Relaxed structures from a DFT study of C on S's site in free-standing monolayer 1T-HfS2

They can include metastable forms and reference structures, such as a clean host or a free molecule. Learned potentials proposed many of the starting structures, and made any amorphous part.

A slab (CHf36S71, charge +2), relaxed in r2SCAN+rVV10:
108
Lattice="21.7999 0 0 -10.8999 18.8793 0 0 0 19" pbc="T T F"
S -0.006 4.155 7.939
S 1.815 1.072 8.041
S 19.981 1.072 8.043
S 3.809 4.301 7.95
S 17.989 4.301 7.955
S 10.898 16.635 7.972
S 5.477 1.06 8.053
S 9.098 1.069 8.085
S 12.704 1.069 8.088
S 16.322 1.059 8.061
S 7.33 4.24 8.093
S 10.901 4.233 8.125
S 14.471 4.239 8.098
S -1.789 7.321 8.108
S 1.787 7.322 8.107
S 5.499 7.381 8.117
S 16.299 7.38 8.12
S -3.658 10.483 8.108
S -0.001 10.481 8.083
S 3.657 10.484 8.109
S -5.465 13.617 8.115
S -1.823 13.626 8.088
S 1.822 13.626 8.09
S 5.464 13.618 8.118
S 12.709 13.619 8.149
S -7.273 16.749 8.077
S 7.271 16.749 8.083
S -3.629 16.773 8.069
S 0 16.779 8.077
S 3.628 16.774 8.074
S 9.099 7.372 8.165
S 12.701 7.371 8.167
S 7.286 10.494 8.159
S 10.899 10.498 8.182
S 14.513 10.493 8.159
S 9.089 13.619 8.151
Hf 10.898 18.64 9.211
Hf 2.17 3.186 9.348
Hf 19.633 3.188 9.35
C 0.002 3.229 9.395
Hf 5.586 3.162 9.494
Hf 16.215 3.163 9.501
Hf 3.685 6.343 9.502
Hf 18.116 6.342 9.506
Hf -1.839 9.468 9.501
Hf 1.837 9.468 9.5
Hf -3.629 12.596 9.541
Hf -0.001 12.588 9.519
Hf 3.627 12.596 9.542
Hf -5.421 15.726 9.51
Hf -1.806 15.727 9.515
Hf 1.805 15.727 9.518
Hf 5.42 15.726 9.515
Hf -7.22 18.846 9.461
Hf 7.219 18.847 9.467
Hf -3.605 18.869 9.49
Hf 0 18.87 9.514
Hf 3.605 18.869 9.497
Hf 9.12 3.153 9.551
Hf 12.679 3.153 9.555
Hf 7.298 6.319 9.593
Hf 10.9 6.312 9.61
Hf 14.502 6.319 9.597
Hf 0 6.388 9.629
Hf 9.092 9.449 9.625
Hf 12.706 9.45 9.625
Hf 5.466 9.454 9.59
Hf 16.333 9.454 9.59
Hf -7.257 12.568 9.589
Hf 7.256 12.568 9.591
Hf 10.899 12.578 9.622
Hf -9.034 15.671 9.579
Hf 9.033 15.671 9.582
S -9.164 17.909 10.849
S 3.676 2.091 10.91
S 18.127 2.092 10.914
S -1.837 5.158 10.886
S 1.835 5.156 10.882
S -5.456 17.845 10.932
S -1.821 17.828 10.948
S 5.454 17.844 10.938
S 9.164 17.907 10.852
S 7.282 2.084 10.96
S 10.898 2.079 10.986
S 14.516 2.084 10.966
S 5.446 5.233 10.959
S 9.083 5.233 11.02
S 12.714 5.233 11.022
S 16.353 5.234 10.965
S -3.617 8.382 10.975
S -0.001 8.401 10.99
S 3.615 8.38 10.973
S 7.257 8.396 11.04
S 14.541 8.397 11.041
S -1.808 11.526 10.963
S 1.806 11.525 10.964
S -5.432 11.553 11.012
S 5.431 11.552 11.013
S 12.727 11.557 11.05
S -7.247 14.714 11.002
S -3.627 14.694 10.965
S -0.002 14.68 10.957
S 3.625 14.693 10.968
S 7.246 14.713 11.005
S 10.9 14.723 11.005
S 1.817 17.828 10.951
S 10.899 8.397 11.061
S 9.072 11.557 11.05

A slab (CHf36S71), relaxed in r2SCAN+rVV10:
108
Lattice="21.7999 0 0 -10.8999 18.8793 0 0 0 19" pbc="T T F"
S 2.057 1.044 7.937
S 19.744 1.045 7.934
S 10.9 16.886 7.985
S 5.55 1.07 8.123
S 16.249 1.069 8.118
S 3.743 4.235 8.105
S 18.057 4.235 8.1
S 10.899 10.507 8.137
S -5.43 13.62 8.138
S 5.429 13.619 8.137
S 9.077 13.667 8.092
S 12.722 13.668 8.092
S -7.207 16.76 8.07
S -3.603 16.765 8.147
S 3.603 16.764 8.144
S 7.207 16.759 8.067
S 9.111 1.055 8.171
S 12.687 1.055 8.168
S 7.321 4.22 8.163
S 10.899 4.213 8.178
S 14.477 4.22 8.158
S -1.771 7.246 8.207
S 1.772 7.245 8.21
S 5.47 7.343 8.18
S 16.329 7.344 8.175
S 9.091 7.358 8.176
S 12.706 7.358 8.174
S 0 10.436 8.167
S -3.625 10.452 8.16
S 3.625 10.451 8.162
S 7.266 10.498 8.154
S 14.533 10.5 8.152
S -1.809 13.606 8.16
S 1.809 13.605 8.16
S -0.001 16.765 8.162
S 0.001 3.878 8.311
Hf 0 0.337 9.274
Hf 10.899 12.651 9.524
Hf -9.119 15.837 9.458
Hf 9.119 15.838 9.457
Hf -7.228 18.853 9.477
Hf 7.227 18.853 9.472
Hf 2.074 3.07 9.562
Hf 5.559 3.143 9.574
Hf 9.114 3.146 9.621
Hf 12.685 3.146 9.618
Hf 16.24 3.144 9.568
Hf 19.725 3.07 9.558
Hf 3.658 6.268 9.616
Hf 7.287 6.318 9.627
Hf 10.9 6.322 9.625
Hf 14.512 6.318 9.622
Hf 18.142 6.268 9.61
Hf -1.827 9.397 9.593
Hf 1.826 9.396 9.595
Hf 5.461 9.442 9.605
Hf 16.339 9.442 9.601
Hf 9.09 9.479 9.59
Hf 12.709 9.479 9.588
Hf 0 12.547 9.599
Hf -7.28 12.624 9.566
Hf -3.636 12.57 9.592
Hf 3.636 12.569 9.592
Hf 7.279 12.624 9.566
Hf -5.446 15.723 9.578
Hf -1.811 15.705 9.596
Hf 1.81 15.705 9.595
Hf 5.446 15.723 9.575
Hf -3.606 18.852 9.585
Hf 0 18.856 9.605
Hf 3.607 18.853 9.58
C 0 2.539 9.672
Hf -0.001 6.229 9.74
S -9.177 17.99 10.827
S 9.175 17.989 10.825
S 10.899 14.781 10.921
S 3.723 2.023 11.033
S 18.076 2.023 11.027
S 7.296 2.081 11.046
S 14.505 2.081 11.041
S -1.879 5.152 11.042
S 1.876 5.152 11.045
S 5.486 5.225 11.045
S 16.314 5.225 11.039
S -3.647 8.378 11.036
S 3.646 8.379 11.039
S 7.284 8.417 11.047
S 10.9 8.43 11.039
S 14.516 8.416 11.043
S -1.818 11.493 11.027
S 1.818 11.494 11.028
S -5.471 11.554 11.018
S 5.471 11.555 11.02
S 9.103 11.593 10.997
S 12.697 11.593 10.996
S 0 14.648 11.034
S -7.32 14.744 10.961
S -3.635 14.661 11.024
S 3.635 14.662 11.023
S 7.319 14.745 10.96
S -5.44 17.816 10.99
S -1.808 17.803 11.04
S 1.809 17.803 11.038
S 5.44 17.817 10.986
S 10.901 2.082 11.062
S 9.096 5.251 11.059
S 12.705 5.251 11.056
S -0.001 8.34 11.066

A slab (CHf36S71), relaxed in r2SCAN+rVV10:
108
Lattice="21.7999 0 0 -10.8999 18.8793 0 0 0 19" pbc="T T F"
S 19.941 1.024 7.902
S 3.722 4.247 7.96
S 18.017 4.263 8.019
S 10.884 16.619 8.02
S 1.782 1.001 8.068
S 5.467 1.041 8.103
S 9.097 1.035 8.143
S -0.06 4.189 8.068
S 7.255 4.187 8.121
S 10.869 4.188 8.126
S 14.462 4.217 8.114
S 5.437 7.336 8.12
S 9.059 7.328 8.126
S 12.681 7.342 8.118
S -1.848 7.359 8.095
S 1.818 7.361 8.102
S 16.308 7.366 8.101
S -3.643 10.498 8.12
S -0.005 10.511 8.126
S 3.628 10.508 8.141
S 7.245 10.466 8.125
S 10.882 10.458 8.118
S 14.518 10.48 8.111
S -5.447 13.623 8.122
S -1.804 13.643 8.148
S 9.066 13.563 8.115
S 12.716 13.587 8.102
S -7.267 16.746 8.097
S -3.617 16.766 8.128
S 12.747 1.024 8.177
S 16.417 1.031 8.231
S 1.824 13.664 8.176
S 5.444 13.674 8.177
S 0.028 16.774 8.177
S 3.665 16.801 8.219
S 7.284 16.849 8.231
Hf 1.973 3.237 9.195
Hf 19.787 3.29 9.449
Hf 10.925 18.64 9.449
Hf 16.298 3.147 9.539
Hf -0.028 6.296 9.492
Hf 18.094 6.347 9.54
Hf -1.824 9.451 9.547
Hf 1.799 9.462 9.548
Hf 12.726 15.644 9.541
Hf -5.444 15.722 9.55
Hf 9.058 15.689 9.539
Hf -7.278 18.854 9.493
C 20.485 1.339 9.644
Hf 5.504 3.117 9.56
Hf 9.102 3.134 9.562
Hf 12.712 3.131 9.565
Hf 7.258 6.288 9.57
Hf 10.882 6.287 9.566
Hf 14.493 6.293 9.564
Hf 3.635 6.355 9.559
Hf 9.069 9.428 9.566
Hf 12.695 9.428 9.561
Hf 5.448 9.463 9.561
Hf 16.326 9.453 9.555
Hf -3.626 12.591 9.565
Hf 0.012 12.604 9.595
Hf 3.646 12.621 9.594
Hf 7.25 12.591 9.565
Hf 10.879 12.553 9.565
Hf 14.533 12.56 9.557
Hf -1.796 15.735 9.597
Hf 1.856 15.756 9.648
Hf -3.623 18.853 9.55
Hf 0.036 18.874 9.596
Hf 14.63 0.01 9.667
Hf 18.462 0.171 9.739
Hf 5.507 15.812 9.666
S 3.512 2.143 10.859
S 1.795 5.117 10.858
S 7.237 2.084 11.003
S 10.875 2.104 11.022
S 14.494 2.142 11.037
S 5.414 5.224 10.974
S 9.06 5.234 11.004
S -1.826 5.259 10.967
S 12.689 5.251 11.004
S 16.318 5.3 10.983
S -3.646 8.405 10.988
S -0.011 8.364 10.968
S 3.606 8.373 11.002
S 7.245 8.377 11.003
S 10.882 8.381 11.003
S 14.517 8.401 10.994
S -5.453 11.535 11
S -1.823 11.528 11.005
S 1.813 11.523 11.016
S 5.443 11.513 11.021
S 9.075 11.51 11.004
S 12.717 11.518 10.995
S 7.285 14.628 11.037
S 10.932 14.629 10.984
S -7.261 14.667 10.99
S -3.644 14.682 11.006
S -0.005 14.681 11.046
S -9.076 17.816 10.967
S -5.479 17.835 10.97
S -1.831 17.835 11.018
S 18.032 2.296 11.072
S 3.65 14.679 11.066
S 9.187 17.616 11.072
S 1.82 17.847 11.066
S 5.528 17.876 11.098

A slab (CHf36S71, net moment 2 μB), relaxed in r2SCAN+rVV10:
108
Lattice="21.7999 0 0 -10.8999 18.8793 0 0 0 19" pbc="T T F"
S 1.874 1.024 7.972
S 19.927 1.027 7.98
S -0.002 4.226 8.021
S 5.477 1.049 8.091
S 16.325 1.049 8.096
S 9.092 1.052 8.132
S 12.711 1.052 8.134
S 3.671 4.203 8.063
S 7.285 4.204 8.127
S 10.901 4.201 8.147
S 14.515 4.204 8.13
S 18.127 4.205 8.065
S -1.823 7.34 8.108
S 1.823 7.34 8.108
S 5.458 7.342 8.13
S 16.34 7.343 8.131
S -3.639 10.483 8.135
S 0.001 10.482 8.128
S 3.639 10.483 8.136
S 14.529 10.49 8.149
S -5.453 13.628 8.135
S -1.817 13.628 8.132
S 1.819 13.629 8.134
S 5.454 13.629 8.139
S 9.09 13.645 8.146
S 12.71 13.644 8.144
S -7.264 16.758 8.103
S -3.628 16.776 8.124
S 0.002 16.78 8.133
S 3.631 16.776 8.128
S 7.264 16.76 8.108
S 10.9 16.784 8.098
S 9.088 7.35 8.151
S 12.712 7.349 8.151
S 7.271 10.491 8.151
S 10.9 10.497 8.158
Hf 0.002 0.122 9.446
Hf 3.632 0.002 9.491
Hf 18.169 0.002 9.499
Hf -1.788 3.108 9.464
Hf 1.784 3.104 9.457
Hf 5.438 3.142 9.527
Hf 16.361 3.145 9.53
Hf 0 6.282 9.527
Hf 3.633 6.27 9.538
Hf 18.166 6.271 9.538
Hf 7.268 0.001 9.557
Hf 10.9 0 9.573
Hf 14.533 0.001 9.562
Hf 9.08 3.145 9.576
Hf 12.719 3.145 9.579
Hf 7.267 6.287 9.575
Hf 10.9 6.293 9.587
Hf 14.532 6.289 9.577
Hf -1.818 9.431 9.563
Hf 1.818 9.431 9.563
Hf 5.451 9.435 9.581
Hf 9.084 9.443 9.592
Hf 12.716 9.444 9.592
Hf 16.349 9.436 9.581
Hf -7.271 12.597 9.58
Hf -3.635 12.584 9.57
Hf 0 12.58 9.567
Hf 3.635 12.583 9.573
Hf 7.272 12.596 9.584
Hf 10.901 12.601 9.59
Hf -5.45 15.736 9.562
Hf -1.816 15.731 9.565
Hf 1.817 15.731 9.568
Hf 5.45 15.736 9.567
Hf -9.09 15.766 9.567
Hf 9.092 15.766 9.569
C -0.001 2.124 10.307
S 3.596 2.093 10.934
S 18.204 2.095 10.94
S -1.796 5.182 10.944
S 1.796 5.178 10.941
S -9.114 17.904 10.933
S 9.118 17.905 10.936
S 7.25 2.097 10.99
S 10.899 2.094 11.013
S 14.55 2.098 10.994
S 5.436 5.228 10.988
S 9.078 5.241 11.018
S 12.721 5.242 11.02
S 16.364 5.23 10.99
S -3.625 8.365 10.995
S 0 8.364 10.986
S 3.626 8.364 10.995
S 7.262 8.386 11.019
S 10.9 8.393 11.028
S 14.538 8.387 11.019
S -5.448 11.537 11.012
S -1.816 11.526 11.002
S 1.816 11.525 11.003
S 5.449 11.536 11.014
S 9.083 11.549 11.025
S 12.719 11.549 11.024
S -7.271 14.704 11.003
S -3.635 14.684 11.002
S 0 14.678 11.003
S 3.635 14.683 11.005
S 7.273 14.704 11.007
S 10.901 14.716 11.011
S -5.468 17.844 10.973
S -1.821 17.828 11.002
S 1.821 17.828 11.004
S 5.468 17.844 10.979

A slab (CHf36S71, charge +1, net moment 1 μB), relaxed in r2SCAN+rVV10:
108
Lattice="21.7999 0 0 -10.8999 18.8793 0 0 0 19" pbc="T T F"
S 2.013 1.039 7.934
S 19.787 1.039 7.934
S 3.761 4.248 8.05
S 18.038 4.248 8.049
S 10.9 16.865 8.006
S 5.535 1.063 8.088
S 9.109 1.056 8.129
S 12.689 1.057 8.129
S 16.264 1.063 8.087
S 7.327 4.229 8.126
S 10.9 4.223 8.146
S 14.472 4.229 8.126
S -5.44 13.615 8.133
S -1.813 13.601 8.139
S 1.812 13.601 8.139
S 5.44 13.615 8.132
S 9.085 13.673 8.118
S 12.715 13.673 8.118
S -7.228 16.753 8.071
S -3.61 16.76 8.116
S 0 16.761 8.128
S 3.609 16.759 8.115
S 7.228 16.752 8.07
S -1.772 7.255 8.2
S 1.771 7.254 8.2
S 5.469 7.348 8.164
S 16.33 7.349 8.164
S 9.094 7.369 8.165
S 12.706 7.369 8.166
S 0 10.437 8.153
S -3.633 10.454 8.152
S 3.633 10.454 8.152
S 7.271 10.501 8.156
S 10.9 10.516 8.152
S 14.529 10.502 8.157
S 0.001 3.895 8.289
Hf 0.001 0.179 9.239
Hf 2.134 3.093 9.488
Hf 5.583 3.144 9.535
Hf 16.215 3.147 9.535
Hf 19.665 3.091 9.486
Hf -9.091 15.799 9.512
Hf 9.091 15.802 9.512
Hf -7.208 18.843 9.461
Hf 7.207 18.843 9.459
Hf -3.597 18.853 9.543
Hf 3.597 18.854 9.541
C 0 2.613 9.586
Hf 9.121 3.147 9.583
Hf 12.678 3.147 9.583
Hf 3.675 6.29 9.601
Hf 7.296 6.318 9.607
Hf 10.9 6.32 9.609
Hf 14.504 6.319 9.608
Hf 18.127 6.29 9.6
Hf -1.835 9.419 9.576
Hf 1.834 9.418 9.574
Hf 5.469 9.448 9.603
Hf 16.331 9.447 9.603
Hf 9.093 9.473 9.599
Hf 12.706 9.474 9.599
Hf -7.276 12.612 9.576
Hf -3.634 12.575 9.581
Hf 0 12.556 9.577
Hf 3.634 12.575 9.58
Hf 7.276 12.613 9.574
Hf 10.899 12.636 9.559
Hf -5.433 15.72 9.555
Hf -1.807 15.707 9.565
Hf 1.806 15.707 9.565
Hf 5.432 15.72 9.554
Hf 0 18.857 9.564
Hf 0.001 6.292 9.735
S -9.174 17.996 10.833
S 9.172 17.995 10.832
S 3.728 2.039 10.987
S 18.072 2.038 10.986
S 7.299 2.078 11.006
S 10.9 2.079 11.024
S 14.5 2.078 11.005
S -1.869 5.118 10.997
S 1.868 5.119 10.999
S 5.485 5.217 11.014
S 9.095 5.242 11.034
S 12.704 5.242 11.034
S 16.315 5.217 11.014
S -3.641 8.373 11.028
S 3.641 8.373 11.027
S 7.28 8.408 11.041
S 10.9 8.419 11.041
S 14.52 8.408 11.041
S -1.815 11.499 11.015
S 1.815 11.498 11.014
S -5.463 11.554 11.02
S 5.462 11.554 11.019
S 9.094 11.587 11.014
S 12.705 11.587 11.014
S -7.299 14.744 10.976
S -3.631 14.67 11.006
S 0 14.654 11.008
S 3.631 14.67 11.005
S 7.298 14.744 10.975
S 10.9 14.777 10.956
S -5.439 17.825 10.965
S -1.809 17.808 11.002
S 1.809 17.808 11.001
S 5.438 17.825 10.964
S 0 8.352 11.066

A slab (CHf36S71, charge -1, net moment 1 μB), relaxed in r2SCAN+rVV10:
108
Lattice="21.7999 0 0 -10.8999 18.8793 0 0 0 19" pbc="T T F"
S 1.853 1.027 8.006
S 19.947 1.027 8.005
S 0.001 4.239 8.005
S 5.465 1.044 8.085
S 9.087 1.047 8.116
S 12.712 1.047 8.116
S 16.335 1.044 8.084
S 3.649 4.204 8.061
S 7.278 4.199 8.102
S 10.9 4.195 8.119
S 14.523 4.198 8.101
S 18.153 4.204 8.06
S 9.086 7.344 8.115
S 12.714 7.344 8.114
S -1.82 7.358 8.085
S 1.82 7.357 8.085
S 5.458 7.35 8.103
S 16.342 7.35 8.102
S -3.634 10.493 8.117
S 0 10.494 8.117
S 3.635 10.493 8.117
S 7.266 10.489 8.12
S 10.9 10.486 8.115
S 14.534 10.489 8.12
S -5.447 13.632 8.118
S -1.816 13.635 8.124
S 1.817 13.635 8.124
S 5.447 13.632 8.117
S 9.08 13.624 8.104
S 12.72 13.624 8.104
S -7.255 16.771 8.086
S -3.628 16.779 8.117
S 0 16.781 8.124
S 3.629 16.779 8.117
S 7.256 16.771 8.085
S 10.9 16.762 8.062
Hf 3.61 0.013 9.502
Hf 18.191 0.014 9.501
Hf 0.001 0.127 9.522
Hf -1.709 3.086 9.522
Hf 1.708 3.086 9.523
Hf 5.404 3.149 9.501
Hf 16.393 3.151 9.5
Hf 0.001 6.267 9.5
Hf 3.617 6.254 9.502
Hf 7.257 6.286 9.54
Hf 14.544 6.287 9.539
Hf 18.185 6.254 9.501
Hf 10.9 12.599 9.541
Hf 9.109 15.771 9.503
Hf 12.69 15.77 9.504
Hf 7.256 0.007 9.552
Hf 10.901 0.004 9.559
Hf 14.545 0.007 9.552
Hf 9.071 3.146 9.552
Hf 12.727 3.145 9.552
Hf 10.9 6.29 9.551
Hf -5.444 9.431 9.553
Hf -1.817 9.427 9.552
Hf 1.817 9.427 9.552
Hf 5.444 9.431 9.554
Hf 9.08 9.441 9.552
Hf 12.719 9.442 9.551
Hf -7.272 12.598 9.554
Hf -3.637 12.584 9.56
Hf 0 12.581 9.56
Hf 3.637 12.584 9.56
Hf 7.272 12.598 9.554
Hf -5.462 15.739 9.553
Hf -1.821 15.735 9.56
Hf 1.821 15.735 9.56
Hf 5.462 15.739 9.553
C 0 2.098 10.356
S 3.606 2.094 10.945
S 18.195 2.094 10.943
S -1.798 5.222 10.944
S 1.798 5.222 10.945
S -9.093 17.857 10.945
S 9.093 17.857 10.945
S 7.248 2.106 10.971
S 10.901 2.102 10.99
S 14.553 2.106 10.97
S 5.435 5.236 10.963
S 9.078 5.246 10.987
S 12.723 5.246 10.986
S 16.365 5.235 10.962
S -3.631 8.37 10.97
S 0 8.374 10.968
S 3.631 8.37 10.971
S 7.266 8.385 10.987
S 10.9 8.39 10.989
S 14.535 8.384 10.986
S -5.453 11.535 10.991
S -1.818 11.532 10.993
S 1.818 11.532 10.993
S 5.453 11.535 10.991
S 9.088 11.541 10.988
S 12.712 11.541 10.988
S -7.283 14.696 10.972
S -3.638 14.686 10.993
S 0 14.684 10.995
S 3.639 14.686 10.993
S 7.283 14.696 10.972
S 10.9 14.702 10.965
S -5.464 17.839 10.969
S -1.821 17.834 10.992
S 1.821 17.834 10.992
S 5.464 17.839 10.968

A slab (CHf36S71, charge -1, net moment 1 μB), relaxed in HSE06:
108
Lattice="21.8967 0 0 -10.9484 18.9631 0 0 0 19" pbc="T T F"
S 1.861 1.034 8.01
S 20.035 1.034 8.011
S 0 4.258 8.01
S 5.489 1.049 8.087
S 16.407 1.05 8.089
S 9.128 1.053 8.12
S 12.769 1.053 8.121
S 3.664 4.222 8.064
S 7.31 4.217 8.106
S 10.948 4.214 8.124
S 14.587 4.217 8.106
S 18.233 4.222 8.065
S -1.829 7.39 8.087
S 1.829 7.391 8.086
S 5.483 7.383 8.105
S 9.127 7.376 8.119
S 12.77 7.376 8.119
S 16.414 7.383 8.105
S -3.651 10.54 8.119
S 0 10.541 8.119
S 3.651 10.54 8.119
S 7.299 10.535 8.123
S 10.948 10.531 8.118
S 14.598 10.535 8.122
S -5.471 13.693 8.119
S -1.825 13.696 8.126
S 1.825 13.696 8.126
S 5.471 13.693 8.12
S 9.12 13.684 8.106
S 12.776 13.684 8.105
S -7.287 16.846 8.087
S 7.287 16.846 8.088
S 10.948 16.837 8.064
S -3.645 16.854 8.119
S 0 16.857 8.127
S 3.645 16.854 8.12
Hf 3.626 0.013 9.5
Hf 18.272 0.014 9.5
Hf 0 0.13 9.524
Hf -1.715 3.099 9.528
Hf 1.714 3.099 9.527
Hf 5.428 3.165 9.502
Hf 16.466 3.165 9.502
Hf 0.001 6.295 9.497
Hf 3.632 6.281 9.5
Hf 7.289 6.315 9.539
Hf 14.608 6.316 9.54
Hf 18.266 6.281 9.501
Hf 10.948 12.654 9.538
Hf 9.15 15.84 9.502
Hf 12.746 15.84 9.501
Hf 7.288 0.007 9.551
Hf 10.949 0.005 9.56
Hf 14.61 0.008 9.552
Hf 9.111 3.16 9.554
Hf 12.784 3.159 9.554
Hf 10.949 6.318 9.552
Hf -5.467 9.473 9.552
Hf -1.825 9.469 9.55
Hf 1.825 9.469 9.551
Hf 5.468 9.473 9.553
Hf 9.12 9.483 9.552
Hf 12.776 9.484 9.552
Hf -3.653 12.64 9.558
Hf 0 12.638 9.558
Hf 3.653 12.64 9.559
Hf -7.304 12.654 9.552
Hf 7.304 12.654 9.553
Hf -5.486 15.809 9.551
Hf -1.829 15.805 9.558
Hf 1.829 15.806 9.559
Hf 5.486 15.809 9.552
C 0 2.108 10.353
S 3.623 2.102 10.942
S 18.273 2.102 10.943
S -1.807 5.249 10.941
S 1.807 5.249 10.941
S -9.132 17.935 10.94
S 9.132 17.935 10.941
S 7.28 2.115 10.967
S 10.948 2.111 10.988
S 14.617 2.116 10.968
S 5.459 5.259 10.959
S 9.117 5.27 10.984
S 12.779 5.27 10.984
S 16.438 5.26 10.96
S -3.647 8.408 10.966
S 0 8.412 10.963
S 3.647 8.408 10.966
S 7.298 8.422 10.984
S 10.949 8.428 10.986
S 14.599 8.422 10.983
S -5.477 11.587 10.986
S -1.826 11.584 10.987
S 1.826 11.584 10.987
S 5.477 11.587 10.987
S 9.129 11.593 10.984
S 12.769 11.593 10.983
S 0 14.749 10.99
S -7.315 14.761 10.966
S -3.655 14.751 10.987
S 3.654 14.751 10.988
S 7.316 14.761 10.967
S 10.949 14.766 10.959
S -5.489 17.918 10.963
S -1.829 17.913 10.988
S 1.829 17.913 10.989
S 5.489 17.918 10.965

A slab (CHf36S71, charge -2), relaxed in r2SCAN+rVV10:
108
Lattice="21.7999 0 0 -10.8999 18.8793 0 0 0 19" pbc="T T F"
S 1.877 1.015 8.002
S 19.923 1.015 8.002
S 3.644 4.202 8.04
S 18.157 4.202 8.04
S 0 4.265 8.002
S 10.9 16.77 8.04
S 5.472 1.037 8.076
S 9.089 1.041 8.106
S 12.712 1.041 8.106
S 16.329 1.037 8.075
S 7.279 4.194 8.078
S 10.9 4.19 8.095
S 14.522 4.194 8.078
S 9.086 7.343 8.081
S 12.715 7.344 8.081
S -1.817 7.367 8.076
S 1.817 7.367 8.076
S 5.455 7.353 8.077
S 16.346 7.354 8.078
S -3.628 10.498 8.107
S 0 10.499 8.116
S 3.629 10.498 8.106
S 7.262 10.492 8.094
S 10.901 10.487 8.081
S 14.539 10.492 8.095
S -5.439 13.635 8.107
S -1.814 13.637 8.124
S 1.814 13.637 8.124
S 5.44 13.635 8.106
S 9.076 13.626 8.078
S 12.725 13.626 8.078
S -7.245 16.77 8.076
S -3.624 16.777 8.115
S 0 16.779 8.124
S 3.625 16.777 8.115
S 7.246 16.77 8.076
Hf 3.59 0.025 9.503
Hf 18.21 0.026 9.503
Hf 5.378 3.149 9.478
Hf 9.064 3.144 9.532
Hf 12.735 3.144 9.532
Hf 16.421 3.149 9.478
Hf -0.001 6.244 9.503
Hf 3.599 6.231 9.478
Hf 18.2 6.23 9.478
Hf 7.248 6.283 9.505
Hf 10.9 6.287 9.517
Hf 14.551 6.283 9.505
Hf -5.439 9.425 9.532
Hf 5.438 9.425 9.532
Hf 9.077 9.443 9.517
Hf 12.722 9.444 9.517
Hf -7.274 12.605 9.532
Hf 7.273 12.605 9.532
Hf 10.9 12.608 9.505
Hf 9.12 15.794 9.478
Hf 12.678 15.794 9.478
Hf 7.246 0.012 9.551
Hf 10.9 0.007 9.556
Hf 14.554 0.011 9.551
Hf 0 0.206 9.556
Hf -1.638 3.044 9.555
Hf 1.638 3.044 9.555
Hf -1.817 9.417 9.552
Hf 1.815 9.416 9.551
Hf -3.639 12.584 9.557
Hf 0 12.578 9.563
Hf 3.638 12.583 9.555
Hf -5.47 15.746 9.551
Hf -1.824 15.737 9.563
Hf 1.824 15.737 9.563
Hf 5.47 15.746 9.551
C 0 2.099 10.368
S 3.625 2.092 10.943
S 18.176 2.092 10.943
S -1.806 5.24 10.943
S 1.807 5.24 10.943
S 5.439 5.238 10.939
S 16.361 5.238 10.939
S 10.9 14.697 10.94
S -9.082 17.842 10.944
S 9.083 17.842 10.943
S 7.252 2.114 10.956
S 10.9 2.109 10.975
S 14.549 2.114 10.957
S 9.079 5.252 10.958
S 12.722 5.253 10.958
S -3.639 8.37 10.957
S 0 8.385 10.968
S 3.64 8.37 10.956
S 7.271 8.383 10.958
S 10.9 8.391 10.954
S 14.529 8.383 10.958
S -5.459 11.532 10.976
S -1.821 11.533 10.991
S 1.822 11.534 10.991
S 5.46 11.532 10.975
S 9.093 11.538 10.958
S 12.708 11.538 10.958
S -7.287 14.69 10.957
S -3.639 14.683 10.991
S 0 14.684 10.998
S 3.64 14.682 10.991
S 7.288 14.69 10.957
S -5.455 17.834 10.969
S -1.818 17.837 10.991
S 1.819 17.837 10.991
S 5.456 17.834 10.968
